Relaxed structures from a DFT study of the reaction Ti* + 2 AlCl3(g) → [2 Al in Ti's place, with 2 Cl adsorbed]* + TiCl4(g) at a top Ti atom (originally bonded to 5 O) on bare anatase TiO2(101)

They can include metastable forms and reference structures, such as a clean host or a free molecule. Learned potentials proposed many of the starting structures, and made any amorphous part.

A slab (128 O and 64 Ti atoms), relaxed in r2SCAN+rVV10 with the first 48 atoms held:
192
Lattice="12.7285 0 0 -3.7716 12.1569 0 0 0 32.5" pbc="T T F"
O 11.499 0.903 6
O 6.255 2.423 6
O 1.01 3.942 6
O 8.494 5.462 6
O 3.249 6.982 6
O -1.995 8.501 6
O 5.488 10.021 6
O 0.244 11.54 6
O 8.688 0.63 6.66
O 3.443 2.15 6.66
O 10.927 3.67 6.66
O 5.682 5.189 6.66
O 0.438 6.709 6.66
O 7.922 8.229 6.66
O 2.677 9.748 6.66
O -2.568 11.268 6.66
Ti 2.732 0.33 6.878
Ti 10.216 1.849 6.878
Ti 4.971 3.369 6.878
Ti -0.273 4.889 6.878
Ti 7.211 6.408 6.878
Ti 1.966 7.928 6.878
Ti 9.45 9.448 6.878
Ti 4.205 10.967 6.878
Ti 12.449 0.203 7.408
O 1.151 1.494 7.402
Ti 7.205 1.722 7.408
O 8.635 3.014 7.402
Ti 1.96 3.242 7.408
O 3.39 4.533 7.402
Ti 9.444 4.762 7.408
O -1.854 6.053 7.402
Ti 4.199 6.281 7.408
O 5.63 7.573 7.402
Ti -1.045 7.801 7.408
O 0.385 9.092 7.402
Ti 6.439 9.32 7.408
O 7.869 10.612 7.402
Ti 1.194 10.84 7.408
O 2.624 12.132 7.402
O 10.98 1.286 8.378
O 5.735 2.806 8.378
O 0.491 4.326 8.378
O 7.974 5.845 8.378
O 2.73 7.365 8.378
O -2.515 8.884 8.378
O 4.969 10.404 8.378
O -0.276 11.924 8.378
O 7.549 1.469 9.449
O 2.304 2.989 9.449
O 9.788 4.509 9.449
O 4.543 6.028 9.449
O -0.701 7.548 9.449
O 6.783 9.067 9.449
O 1.538 10.587 9.449
O -3.706 12.107 9.449
Ti 11.386 0.986 10.323
Ti 6.141 2.507 10.323
Ti 0.897 4.026 10.323
Ti 8.381 5.545 10.323
Ti 3.136 7.065 10.323
Ti -2.109 8.584 10.323
Ti 5.374 10.105 10.323
Ti 0.131 11.624 10.323
O 4.699 1.225 10.38
O -0.545 2.744 10.38
O 6.939 4.264 10.38
O 1.694 5.783 10.38
O 9.178 7.303 10.38
O 3.933 8.822 10.38
O -1.311 10.342 10.38
O 6.173 11.862 10.38
O 2.374 0.593 10.93
O 9.858 2.113 10.929
O 4.614 3.632 10.93
O -0.631 5.152 10.93
O 6.853 6.671 10.929
O 1.608 8.191 10.929
O 9.092 9.711 10.93
O 3.847 11.23 10.929
Ti 8.43 0.822 10.987
Ti 3.185 2.339 10.988
Ti 10.67 3.86 10.987
Ti 5.424 5.38 10.987
Ti 0.18 6.899 10.987
Ti 7.663 8.419 10.986
Ti 2.42 9.939 10.987
Ti -2.825 11.457 10.987
O 12.242 0.356 11.845
O 6.998 1.876 11.845
O 1.753 3.395 11.846
O 9.237 4.915 11.846
O 3.992 6.435 11.845
O -1.252 7.954 11.845
O 6.232 9.474 11.845
O 0.987 10.993 11.845
O 8.774 0.567 12.954
O 3.529 2.087 12.954
O 11.013 3.606 12.954
O 5.769 5.126 12.954
O 0.524 6.645 12.954
O 8.007 8.165 12.954
O 2.763 9.684 12.954
O -2.481 11.204 12.954
Ti 12.586 0.102 13.813
Ti 7.342 1.622 13.813
Ti 2.097 3.142 13.813
Ti 9.581 4.661 13.812
Ti 4.336 6.181 13.813
Ti -0.908 7.7 13.813
Ti 6.576 9.22 13.813
Ti 1.332 10.74 13.813
O 5.913 0.33 13.869
O 0.669 1.85 13.87
O 8.152 3.369 13.869
O 2.908 4.889 13.87
O 10.392 6.409 13.87
O 5.147 7.929 13.869
O -0.098 9.448 13.869
O 7.387 10.967 13.87
O 11.072 1.218 14.42
O 5.827 2.738 14.419
O 0.583 4.257 14.419
O 8.067 5.777 14.42
O 2.822 7.297 14.42
O -2.423 8.816 14.419
O 5.061 10.336 14.419
O -0.183 11.856 14.42
Ti 4.385 1.456 14.477
Ti -0.859 2.976 14.477
Ti 6.625 4.495 14.477
Ti 1.38 6.015 14.477
Ti 8.864 7.534 14.477
Ti 3.62 9.054 14.477
Ti -1.625 10.574 14.476
Ti 5.858 12.093 14.477
O 8.223 0.973 15.35
O 2.979 2.493 15.35
O 10.462 4.012 15.35
O 5.217 5.532 15.35
O -0.027 7.051 15.35
O 7.457 8.571 15.35
O 2.212 10.091 15.35
O -3.032 11.61 15.35
O 4.794 1.156 16.422
O -0.451 2.675 16.422
O 7.032 4.195 16.422
O 1.787 5.714 16.421
O 9.272 7.234 16.422
O 4.027 8.754 16.421
O -1.218 10.273 16.421
O 6.266 11.793 16.422
Ti 8.567 0.72 17.393
O 1.893 0.948 17.394
Ti 3.322 2.24 17.393
O 9.377 2.467 17.393
Ti 10.806 3.759 17.392
O 4.132 3.987 17.394
Ti 5.561 5.279 17.393
O -1.113 5.507 17.393
Ti 0.317 6.799 17.392
O 6.371 7.026 17.394
Ti 7.8 8.318 17.393
O 1.127 8.546 17.393
Ti 2.556 9.838 17.393
O 8.61 10.066 17.394
Ti -2.689 11.358 17.392
O 3.366 11.585 17.394
Ti 5.556 0.593 17.921
Ti 0.312 2.113 17.921
Ti 7.796 3.632 17.921
Ti 2.551 5.152 17.921
Ti 10.035 6.671 17.921
Ti 4.79 8.191 17.921
Ti -0.455 9.711 17.921
Ti 7.03 11.23 17.921
O 12.331 0.291 18.143
O 7.086 1.81 18.144
O 1.842 3.33 18.143
O 9.325 4.85 18.144
O 4.081 6.37 18.144
O -1.164 7.889 18.144
O 6.32 9.409 18.144
O 1.075 10.928 18.144
O 9.518 0.019 18.8
O 4.273 1.539 18.8
O 11.757 3.059 18.799
O 6.512 4.578 18.8
O 1.268 6.098 18.799
O 8.751 7.617 18.8
O 3.506 9.137 18.799
O -1.738 10.657 18.799

A slab (2 Al, 2 Cl, 128 O and 63 Ti atoms), relaxed in r2SCAN+rVV10 with the first 48 atoms held:
195
Lattice="12.7285 0 0 -3.7716 12.1569 0 0 0 32.5" pbc="T T F"
O 11.499 0.903 6
O 6.255 2.423 6
O 1.01 3.942 6
O 8.494 5.462 6
O 3.249 6.982 6
O -1.995 8.501 6
O 5.488 10.021 6
O 0.244 11.54 6
O 8.688 0.63 6.66
O 3.443 2.15 6.66
O 10.927 3.67 6.66
O 5.682 5.189 6.66
O 0.438 6.709 6.66
O 7.922 8.229 6.66
O 2.677 9.748 6.66
O -2.568 11.268 6.66
Ti 2.732 0.33 6.878
Ti 10.216 1.849 6.878
Ti 4.971 3.369 6.878
Ti -0.273 4.889 6.878
Ti 7.211 6.408 6.878
Ti 1.966 7.928 6.878
Ti 9.45 9.448 6.878
Ti 4.205 10.967 6.878
Ti 12.449 0.203 7.408
O 1.151 1.494 7.402
Ti 7.205 1.722 7.408
O 8.635 3.014 7.402
Ti 1.96 3.242 7.408
O 3.39 4.533 7.402
Ti 9.444 4.762 7.408
O -1.854 6.053 7.402
Ti 4.199 6.281 7.408
O 5.63 7.573 7.402
Ti -1.045 7.801 7.408
O 0.385 9.092 7.402
Ti 6.439 9.32 7.408
O 7.869 10.612 7.402
Ti 1.194 10.84 7.408
O 2.624 12.132 7.402
O 10.98 1.286 8.378
O 5.735 2.806 8.378
O 0.491 4.326 8.378
O 7.974 5.845 8.378
O 2.73 7.365 8.378
O -2.515 8.884 8.378
O 4.969 10.404 8.378
O -0.276 11.924 8.378
O 9.787 4.509 9.449
O 4.542 6.025 9.446
O -0.701 7.55 9.449
O 6.781 9.068 9.446
O -3.705 12.109 9.448
O 7.549 1.472 9.45
O 2.306 2.987 9.46
O 1.536 10.586 9.459
Ti 11.391 0.992 10.323
Ti 6.129 2.509 10.315
Ti 0.908 4.02 10.323
Ti 8.378 5.544 10.322
Ti 3.131 7.064 10.32
Ti -2.107 8.587 10.321
Ti 5.37 10.106 10.319
Ti 0.139 11.619 10.313
O 4.697 1.225 10.383
O -0.544 2.746 10.38
O 6.937 4.261 10.378
O 1.694 5.782 10.382
O 9.176 7.304 10.376
O 3.931 8.823 10.384
O -1.311 10.344 10.379
O 6.172 11.865 10.378
O 2.374 0.595 10.937
O 9.86 2.115 10.934
O 4.613 3.629 10.934
O -0.633 5.154 10.922
O 6.851 6.67 10.927
O 1.609 8.188 10.94
O 9.092 9.714 10.926
O 3.848 11.231 10.926
Ti 8.438 0.82 10.981
Ti 3.182 2.333 11.019
Ti 10.673 3.866 10.988
Ti 5.424 5.379 10.985
Ti 0.176 6.896 10.992
Ti 7.667 8.419 10.981
Ti 2.428 9.931 11.021
Ti -2.823 11.46 10.988
O 12.245 0.362 11.842
O 6.986 1.873 11.847
O 9.233 4.914 11.844
O 3.994 6.433 11.839
O -1.257 7.956 11.843
O 6.227 9.478 11.841
O 1.752 3.396 11.855
O 0.978 11.007 11.851
O 8.003 8.17 12.939
O 8.761 0.569 12.95
O 3.53 2.087 12.991
O 11.017 3.626 12.957
O 5.758 5.119 12.953
O 0.503 6.637 12.956
O 2.755 9.708 12.968
O -2.485 11.211 12.959
Ti 12.598 0.121 13.813
Ti 7.304 1.64 13.772
Ti 2.109 3.137 13.827
Ti 9.571 4.661 13.811
Ti 4.32 6.172 13.802
Ti -0.913 7.706 13.812
Ti 6.57 9.226 13.799
Ti 1.329 10.74 13.781
O 5.903 0.336 13.896
O 0.67 1.859 13.88
O 8.137 3.371 13.864
O 2.901 4.887 13.875
O 10.39 6.406 13.873
O 5.145 7.931 13.875
O -0.111 9.46 13.862
O 7.382 10.979 13.86
O 11.068 1.236 14.382
O 5.824 2.738 14.45
O 0.578 4.264 14.439
O 8.055 5.783 14.394
O 2.804 7.295 14.358
O -2.432 8.82 14.411
O 5.068 10.343 14.44
O -0.196 11.862 14.442
Ti 5.878 12.093 14.448
Ti -0.862 2.99 14.485
Ti 6.614 4.505 14.484
Ti 1.369 6.019 14.485
Ti 8.864 7.536 14.46
Ti 3.65 9.02 14.541
Ti -1.629 10.58 14.485
Ti 4.377 1.444 14.56
O 8.216 0.989 15.342
O 5.196 5.534 15.347
O 7.459 8.58 15.327
O 2.966 2.514 15.382
O 10.434 3.996 15.355
O -0.03 7.076 15.352
O 2.168 10.092 15.354
O -3.045 11.629 15.355
O -0.472 2.673 16.433
O 7.037 4.259 16.426
O 1.789 5.76 16.428
O 9.243 7.224 16.402
O 3.921 8.72 16.396
O -1.264 10.266 16.427
O 6.304 11.901 16.41
O 4.755 1.167 16.493
Ti 8.453 0.771 17.25
Ti 2.519 9.84 17.254
O 3.294 11.618 17.305
O 1.872 0.958 17.419
Ti 3.308 2.273 17.422
Ti 10.793 3.759 17.403
O 4.123 4.032 17.434
Ti 5.532 5.324 17.395
O -1.132 5.507 17.376
Ti 0.294 6.791 17.4
O 6.278 7.1 17.376
Ti 7.762 8.325 17.355
O 8.564 10.094 17.373
Ti -2.703 11.387 17.404
O 9.373 2.439 17.457
O 1.135 8.542 17.453
Al 4.833 8.18 17.836
Ti 0.308 2.139 17.937
Ti 7.773 3.67 17.929
Ti 2.569 5.224 17.935
Ti 10.006 6.683 17.91
Ti -0.484 9.712 17.924
Ti 7.032 11.213 17.863
O 7.051 1.847 18.044
O 6.273 9.431 18.002
Ti 5.504 0.581 18.058
O 1.82 3.36 18.13
O 9.315 4.856 18.142
O 4.05 6.463 18.118
O -1.191 7.889 18.13
O 1.021 10.926 18.066
O 12.288 0.3 18.169
O 3.726 9.375 18.747
O 11.749 3.083 18.812
O 6.501 4.617 18.8
O 1.23 6.096 18.809
O 8.713 7.629 18.767
O -1.765 10.663 18.802
O 5.483 11.899 18.783
O 4.218 1.583 18.856
Al 4.432 10.726 19.679
Cl 2.77 11.968 20.404
Cl 5.6 9.955 21.258

A slab (2 Al, 2 Cl, 128 O and 63 Ti atoms), relaxed in r2SCAN+rVV10 with the first 48 atoms held:
195
Lattice="12.7285 0 0 -3.7716 12.1569 0 0 0 32.5" pbc="T T F"
O 11.499 0.903 6
O 6.255 2.423 6
O 1.01 3.942 6
O 8.494 5.462 6
O 3.249 6.982 6
O -1.995 8.501 6
O 5.488 10.021 6
O 0.244 11.54 6
O 8.688 0.63 6.66
O 3.443 2.15 6.66
O 10.927 3.67 6.66
O 5.682 5.189 6.66
O 0.438 6.709 6.66
O 7.922 8.229 6.66
O 2.677 9.748 6.66
O -2.568 11.268 6.66
Ti 2.732 0.33 6.878
Ti 10.216 1.849 6.878
Ti 4.971 3.369 6.878
Ti -0.273 4.889 6.878
Ti 7.211 6.408 6.878
Ti 1.966 7.928 6.878
Ti 9.45 9.448 6.878
Ti 4.205 10.967 6.878
Ti 12.449 0.203 7.408
O 1.151 1.494 7.402
Ti 7.205 1.722 7.408
O 8.635 3.014 7.402
Ti 1.96 3.242 7.408
O 3.39 4.533 7.402
Ti 9.444 4.762 7.408
O -1.854 6.053 7.402
Ti 4.199 6.281 7.408
O 5.63 7.573 7.402
Ti -1.045 7.801 7.408
O 0.385 9.092 7.402
Ti 6.439 9.32 7.408
O 7.869 10.612 7.402
Ti 1.194 10.84 7.408
O 2.624 12.132 7.402
O 10.98 1.286 8.378
O 5.735 2.806 8.378
O 0.491 4.326 8.378
O 7.974 5.845 8.378
O 2.73 7.365 8.378
O -2.515 8.884 8.378
O 4.969 10.404 8.378
O -0.276 11.924 8.378
O 9.791 4.51 9.447
O 4.543 6.033 9.448
O 6.781 9.068 9.447
O 7.547 1.469 9.45
O 2.301 2.988 9.452
O -0.698 7.546 9.459
O 1.538 10.583 9.456
O -3.707 12.109 9.451
Ti 11.389 0.985 10.323
Ti 6.141 2.503 10.32
Ti 0.894 4.031 10.314
Ti 8.383 5.553 10.321
Ti 3.127 7.075 10.311
Ti -2.098 8.583 10.321
Ti 5.37 10.104 10.32
Ti 0.146 11.605 10.319
O 4.697 1.224 10.378
O -0.543 2.746 10.38
O 6.94 4.265 10.375
O 1.694 5.783 10.384
O 9.181 7.304 10.379
O 3.933 8.819 10.388
O -1.311 10.341 10.382
O 6.17 11.863 10.381
O 2.372 0.593 10.939
O 9.858 2.115 10.928
O 4.612 3.632 10.918
O -0.629 5.152 10.935
O 6.856 6.671 10.934
O 1.609 8.186 10.939
O 9.092 9.713 10.921
O 3.848 11.23 10.934
Ti 8.431 0.82 10.99
Ti 3.19 2.325 10.982
Ti 10.667 3.858 10.984
Ti 5.432 5.371 10.974
Ti 0.179 6.897 11.018
Ti 7.67 8.425 10.984
Ti 2.423 9.937 11.037
Ti -2.822 11.459 10.992
O 12.241 0.362 11.847
O 6.991 1.883 11.847
O 9.24 4.917 11.841
O 3.985 6.429 11.844
O 6.23 9.475 11.841
O 0.979 10.998 11.845
O 1.751 3.401 11.85
O -1.253 7.956 11.854
O 8.77 0.579 12.948
O 5.754 5.112 12.945
O 3.537 2.108 12.956
O 11.013 3.613 12.957
O 0.519 6.64 12.987
O 8.014 8.186 12.95
O 2.746 9.688 12.97
O -2.501 11.194 12.961
Ti 12.586 0.104 13.817
Ti 7.336 1.627 13.812
Ti 2.072 3.166 13.771
Ti 9.587 4.686 13.806
Ti 4.3 6.212 13.759
Ti -0.9 7.702 13.822
Ti 6.561 9.222 13.799
Ti 1.355 10.702 13.826
O 5.905 0.338 13.865
O 0.662 1.861 13.873
O 8.146 3.379 13.863
O 2.9 4.89 13.9
O 10.391 6.417 13.872
O 5.142 7.924 13.875
O -0.106 9.447 13.876
O 7.387 10.97 13.877
O 11.065 1.224 14.412
O 0.579 4.259 14.446
Ti 6.639 4.494 14.443
O 8.059 5.795 14.37
O 2.812 7.294 14.421
O -2.426 8.821 14.446
O 5.055 10.347 14.383
O -0.205 11.863 14.375
Ti 4.392 1.42 14.454
O 5.835 2.735 14.483
Ti -0.875 2.977 14.483
Ti 8.86 7.553 14.478
Ti -1.623 10.581 14.486
Ti 5.857 12.089 14.467
Ti 1.375 6.017 14.555
Ti 3.634 9.051 14.599
O 8.216 0.979 15.339
O 2.96 2.488 15.349
O 5.213 5.547 15.331
O 7.438 8.566 15.345
O 10.455 4.034 15.352
O -0.046 7.068 15.377
O 2.181 10.103 15.366
O -3.03 11.633 15.36
O 4.694 1.059 16.421
O -0.502 2.665 16.433
O 7.088 4.335 16.418
O 9.23 7.214 16.426
O 4.022 8.795 16.412
O -1.202 10.315 16.433
O 6.236 11.795 16.407
O 1.751 5.749 16.49
Ti 3.219 2.315 17.248
Ti 5.444 5.356 17.233
O 4.066 4.049 17.3
Ti 8.544 0.736 17.369
O 9.327 2.519 17.363
Ti 10.803 3.794 17.397
O -1.149 5.518 17.423
Ti 0.304 6.83 17.411
O 6.297 7.065 17.446
Ti 7.769 8.34 17.383
O 1.105 8.566 17.448
O 8.588 10.069 17.381
Ti -2.712 11.354 17.404
O 3.321 11.626 17.391
O 1.915 0.95 17.46
Ti 2.624 9.777 17.479
Ti 5.547 0.542 17.878
Ti 0.27 2.104 17.932
Ti 7.813 3.651 17.871
Ti 10.005 6.704 17.937
Al 4.855 8.177 17.88
Ti -0.456 9.739 17.938
Ti 6.978 11.208 17.912
O 1.793 3.342 18.043
O 4.045 6.443 18.015
O 12.312 0.289 18.133
O 7.063 1.837 18.054
Ti 2.539 5.223 18.06
O -1.207 7.921 18.122
O 6.278 9.423 18.089
O 9.276 4.866 18.191
O 1.052 10.973 18.23
O 9.492 0.052 18.775
O 4.445 1.869 18.784
O 11.732 3.068 18.806
O 6.252 4.33 18.785
O 8.72 7.647 18.801
O 3.573 9.104 18.774
O -1.78 10.647 18.809
O 1.206 6.147 18.857
Al 5.179 3.222 19.711
Cl 3.513 4.449 20.417
Cl 6.313 2.391 21.283

A slab (2 Al, 2 Cl, 128 O and 63 Ti atoms), relaxed in r2SCAN+rVV10 with the first 48 atoms held:
195
Lattice="12.7285 0 0 -3.7716 12.1569 0 0 0 32.5" pbc="T T F"
O 11.499 0.903 6
O 6.255 2.423 6
O 1.01 3.942 6
O 8.494 5.462 6
O 3.249 6.982 6
O -1.995 8.501 6
O 5.488 10.021 6
O 0.244 11.54 6
O 8.688 0.63 6.66
O 3.443 2.15 6.66
O 10.927 3.67 6.66
O 5.682 5.189 6.66
O 0.438 6.709 6.66
O 7.922 8.229 6.66
O 2.677 9.748 6.66
O -2.568 11.268 6.66
Ti 2.732 0.33 6.878
Ti 10.216 1.849 6.878
Ti 4.971 3.369 6.878
Ti -0.273 4.889 6.878
Ti 7.211 6.408 6.878
Ti 1.966 7.928 6.878
Ti 9.45 9.448 6.878
Ti 4.205 10.967 6.878
Ti 12.449 0.203 7.408
O 1.151 1.494 7.402
Ti 7.205 1.722 7.408
O 8.635 3.014 7.402
Ti 1.96 3.242 7.408
O 3.39 4.533 7.402
Ti 9.444 4.762 7.408
O -1.854 6.053 7.402
Ti 4.199 6.281 7.408
O 5.63 7.573 7.402
Ti -1.045 7.801 7.408
O 0.385 9.092 7.402
Ti 6.439 9.32 7.408
O 7.869 10.612 7.402
Ti 1.194 10.84 7.408
O 2.624 12.132 7.402
O 10.98 1.286 8.378
O 5.735 2.806 8.378
O 0.491 4.326 8.378
O 7.974 5.845 8.378
O 2.73 7.365 8.378
O -2.515 8.884 8.378
O 4.969 10.404 8.378
O -0.276 11.924 8.378
O 7.549 1.466 9.449
O 9.788 4.509 9.449
O 4.541 6.028 9.448
O -0.698 7.549 9.449
O 6.783 9.071 9.448
O 2.304 2.991 9.451
O 1.541 10.585 9.465
O -3.708 12.106 9.451
Ti 11.388 0.983 10.324
Ti 6.134 2.498 10.321
Ti 0.901 4.025 10.323
Ti 8.38 5.546 10.321
Ti 3.128 7.076 10.311
Ti -2.103 8.594 10.321
Ti 5.362 10.109 10.311
Ti 0.16 11.602 10.318
O 4.699 1.222 10.382
O -0.547 2.746 10.38
O 6.938 4.262 10.376
O 1.696 5.784 10.381
O 9.179 7.305 10.376
O 3.936 8.82 10.391
O -1.309 10.343 10.382
O 6.172 11.86 10.381
O 2.37 0.596 10.925
O 9.857 2.113 10.93
O 4.614 3.629 10.934
O -0.632 5.153 10.93
O 6.853 6.672 10.92
O 1.611 8.189 10.936
O 9.096 9.711 10.934
O 3.85 11.228 10.936
Ti 8.431 0.824 10.988
Ti 3.179 2.327 10.991
Ti 10.671 3.859 10.984
Ti 5.43 5.369 10.975
Ti 0.177 6.897 10.988
Ti 7.675 8.416 10.974
Ti -2.815 11.467 10.991
Ti 2.427 9.933 11.068
O 12.241 0.358 11.848
O 6.996 1.873 11.842
O 1.751 3.396 11.848
O 9.232 4.919 11.845
O 3.992 6.439 11.844
O -1.25 7.957 11.843
O 6.227 9.473 11.844
O 0.979 10.999 11.859
O 11.008 3.61 12.949
O 5.772 5.137 12.946
O 7.998 8.158 12.946
O 8.769 0.569 12.958
O 3.516 2.081 12.96
O 0.521 6.65 12.959
O 2.757 9.689 12.988
O -2.48 11.219 12.961
Ti 12.583 0.098 13.816
Ti 7.324 1.607 13.81
Ti 2.1 3.146 13.816
Ti 9.575 4.666 13.808
Ti 4.304 6.215 13.76
Ti -0.899 7.722 13.81
Ti 6.533 9.241 13.76
Ti 1.379 10.705 13.835
O 5.91 0.327 13.879
O 0.67 1.849 13.882
O 8.143 3.376 13.86
O 2.9 4.898 13.869
O 10.383 6.416 13.86
O 5.152 7.925 13.899
O -0.096 9.452 13.879
O 7.376 10.972 13.869
O 11.066 1.223 14.412
O 5.815 2.736 14.392
O 0.576 4.262 14.412
Ti 6.628 4.475 14.444
O 2.816 7.295 14.427
Ti 8.884 7.537 14.444
O -2.424 8.829 14.393
O 5.061 10.342 14.427
O -0.194 11.863 14.431
Ti 4.372 1.44 14.486
Ti -0.857 2.974 14.464
O 8.069 5.775 14.463
Ti 1.369 6.017 14.486
Ti -1.613 10.592 14.486
Ti 5.852 12.103 14.486
Ti 3.644 9.036 14.681
O 10.457 4.016 15.339
O 5.198 5.525 15.335
O 7.458 8.592 15.335
O 8.204 0.98 15.353
O 2.987 2.519 15.359
O -0.04 7.068 15.353
O 2.195 10.104 15.389
O -3.055 11.595 15.36
O 4.783 1.159 16.435
O -0.466 2.685 16.411
O 6.95 4.134 16.415
O 1.737 5.715 16.434
O 9.305 7.33 16.415
O -1.224 10.282 16.435
O 6.25 11.841 16.434
O 4.018 8.76 16.472
Ti 5.448 5.369 17.238
Ti 7.68 8.399 17.239
O 6.238 7.124 17.324
Ti 8.533 0.715 17.4
O 1.881 0.957 17.379
Ti 3.306 2.245 17.402
O 9.318 2.512 17.369
Ti 10.783 3.776 17.367
O -1.172 5.55 17.369
Ti 0.311 6.832 17.4
O 1.088 8.544 17.437
Ti -2.699 11.371 17.402
O 3.356 11.623 17.437
O 4.154 3.999 17.457
Ti 2.611 9.797 17.493
O 8.605 10.041 17.457
Ti 5.525 0.582 17.941
Ti 0.293 2.126 17.914
Ti 7.782 3.616 17.876
Ti 2.528 5.178 17.935
Ti 10.047 6.69 17.876
Ti -0.453 9.744 17.941
Ti 6.998 11.245 17.935
O 4.018 6.401 18.023
Al 4.831 8.161 18.031
O 6.271 9.459 18.023
O 12.323 0.304 18.136
O 1.827 3.334 18.137
O 9.304 4.866 18.076
O 7.049 1.863 18.178
O -1.225 7.909 18.178
O 1.057 10.942 18.184
O 9.503 0.051 18.809
O 4.24 1.543 18.811
O 11.727 3.081 18.775
O 6.675 4.915 18.783
O 1.233 6.102 18.809
O 8.477 7.361 18.783
O 3.514 9.132 18.817
O -1.752 10.687 18.81
Al 7.382 6.281 19.716
Cl 5.709 7.514 20.362
Cl 8.498 5.459 21.306

A slab (2 Al, 2 Cl, 128 O and 63 Ti atoms), relaxed in r2SCAN+rVV10 with the first 48 atoms held:
195
Lattice="12.7285 0 0 -3.7716 12.1569 0 0 0 32.5" pbc="T T F"
O 11.499 0.903 6
O 6.255 2.423 6
O 1.01 3.942 6
O 8.494 5.462 6
O 3.249 6.982 6
O -1.995 8.501 6
O 5.488 10.021 6
O 0.244 11.54 6
O 8.688 0.63 6.66
O 3.443 2.15 6.66
O 10.927 3.67 6.66
O 5.682 5.189 6.66
O 0.438 6.709 6.66
O 7.922 8.229 6.66
O 2.677 9.748 6.66
O -2.568 11.268 6.66
Ti 2.732 0.33 6.878
Ti 10.216 1.849 6.878
Ti 4.971 3.369 6.878
Ti -0.273 4.889 6.878
Ti 7.211 6.408 6.878
Ti 1.966 7.928 6.878
Ti 9.45 9.448 6.878
Ti 4.205 10.967 6.878
Ti 12.449 0.203 7.408
O 1.151 1.494 7.402
Ti 7.205 1.722 7.408
O 8.635 3.014 7.402
Ti 1.96 3.242 7.408
O 3.39 4.533 7.402
Ti 9.444 4.762 7.408
O -1.854 6.053 7.402
Ti 4.199 6.281 7.408
O 5.63 7.573 7.402
Ti -1.045 7.801 7.408
O 0.385 9.092 7.402
Ti 6.439 9.32 7.408
O 7.869 10.612 7.402
Ti 1.194 10.84 7.408
O 2.624 12.132 7.402
O 10.98 1.286 8.378
O 5.735 2.806 8.378
O 0.491 4.326 8.378
O 7.974 5.845 8.378
O 2.73 7.365 8.378
O -2.515 8.884 8.378
O 4.969 10.404 8.378
O -0.276 11.924 8.378
O 4.541 6.027 9.445
O -0.7 7.55 9.449
O 6.778 9.069 9.447
O -3.707 12.111 9.449
O 7.553 1.467 9.471
O 2.304 2.989 9.454
O 9.787 4.507 9.451
O 1.542 10.588 9.46
Ti 11.387 0.993 10.319
Ti 6.159 2.489 10.309
Ti 0.902 4.023 10.32
Ti 8.376 5.541 10.322
Ti 3.132 7.064 10.318
Ti -2.11 8.589 10.32
Ti 5.373 10.112 10.318
Ti 0.135 11.626 10.305
O 4.704 1.222 10.385
O -0.546 2.746 10.381
O 6.939 4.256 10.379
O 1.692 5.785 10.38
O 9.177 7.302 10.379
O 3.931 8.826 10.385
O -1.31 10.345 10.377
O 6.171 11.866 10.389
O 2.376 0.596 10.926
O 9.862 2.113 10.946
O 4.611 3.63 10.925
O -0.634 5.154 10.926
O 6.85 6.668 10.922
O 1.609 8.19 10.941
O 9.091 9.713 10.92
O 3.852 11.232 10.949
Ti 3.192 2.341 11.004
Ti 10.67 3.865 10.993
Ti 5.421 5.367 10.981
Ti 0.176 6.898 10.991
Ti 7.667 8.412 10.979
Ti 2.43 9.928 11.018
Ti -2.82 11.46 10.986
Ti 8.45 0.811 11.054
O 12.237 0.361 11.844
O 1.752 3.4 11.849
O 9.225 4.908 11.845
O 3.991 6.433 11.835
O -1.257 7.962 11.842
O 6.229 9.487 11.843
O 0.973 11.003 11.848
O 6.989 1.878 11.864
O 5.754 5.121 12.948
O 7.996 8.173 12.934
O -2.493 11.215 12.948
O 8.77 0.58 13.012
O 3.523 2.092 12.974
O 11.009 3.623 12.96
O 0.499 6.644 12.954
O 2.748 9.711 12.977
Ti 12.581 0.134 13.796
Ti 7.338 1.612 13.779
Ti 2.096 3.149 13.811
Ti 9.56 4.659 13.814
Ti 4.313 6.174 13.792
Ti -0.924 7.71 13.807
Ti 6.566 9.242 13.786
Ti 1.31 10.763 13.757
O 5.892 0.345 13.872
O 0.661 1.866 13.874
O 8.139 3.358 13.893
O 2.896 4.894 13.87
O 10.384 6.407 13.868
O 5.131 7.944 13.864
O -0.106 9.462 13.87
O 7.377 10.983 13.901
O 11.068 1.238 14.421
O 5.812 2.747 14.441
O 0.574 4.271 14.423
O 8.048 5.78 14.386
O 2.797 7.301 14.358
O -2.44 8.824 14.391
O -0.202 11.87 14.428
Ti 4.38 1.466 14.526
Ti -0.869 2.996 14.49
Ti 6.601 4.491 14.482
Ti 1.362 6.028 14.483
Ti 8.858 7.529 14.453
Ti 3.657 9.022 14.528
O 5.07 10.34 14.475
Ti -1.632 10.584 14.475
Ti 5.91 12.068 14.634
O 5.191 5.544 15.336
O -0.044 7.075 15.348
O 7.444 8.575 15.313
O -3.043 11.64 15.336
O 8.142 0.948 15.402
O 2.969 2.526 15.365
O 10.427 4.008 15.357
O 2.175 10.153 15.366
O -0.464 2.731 16.431
O 7.018 4.266 16.429
O 1.767 5.764 16.429
O 9.226 7.245 16.393
O 3.877 8.705 16.395
O -1.288 10.262 16.409
O 4.768 1.174 16.468
O 6.273 11.936 16.513
Ti 2.43 9.772 17.189
Ti 8.584 0.823 17.252
Ti 7.718 8.363 17.316
Ti -2.742 11.429 17.348
O 1.876 0.991 17.371
Ti 3.286 2.299 17.39
Ti 10.799 3.804 17.405
O 4.105 4.052 17.402
Ti 5.516 5.34 17.378
O -1.16 5.532 17.367
Ti 0.257 6.783 17.399
O 6.245 7.112 17.361
O 1.098 8.533 17.437
O 8.533 10.119 17.367
O 9.377 2.472 17.463
O 3.34 11.551 17.563
Al 4.798 8.18 17.842
Ti 0.303 2.162 17.93
Ti 7.734 3.677 17.942
Ti 2.553 5.237 17.936
Ti 9.954 6.716 17.921
Ti -0.54 9.747 17.932
Ti 5.479 0.63 18.025
O 7.038 1.858 18.049
O 6.216 9.445 17.967
O 0.995 10.932 18.028
O 12.304 0.365 18.087
O 1.829 3.374 18.146
O 9.294 4.875 18.143
O 4.028 6.464 18.126
O -1.22 7.903 18.138
Ti 7.106 11.144 18.235
O 8.657 7.655 18.749
O 4.204 1.602 18.835
O 11.748 3.118 18.808
O 6.472 4.636 18.799
O 1.199 6.102 18.806
O 3.685 9.305 18.792
O -1.803 10.715 18.774
O 5.452 11.987 18.865
Al 4.04 10.98 19.154
Cl 7.649 10.712 20.381
Cl 2.729 11.906 20.567
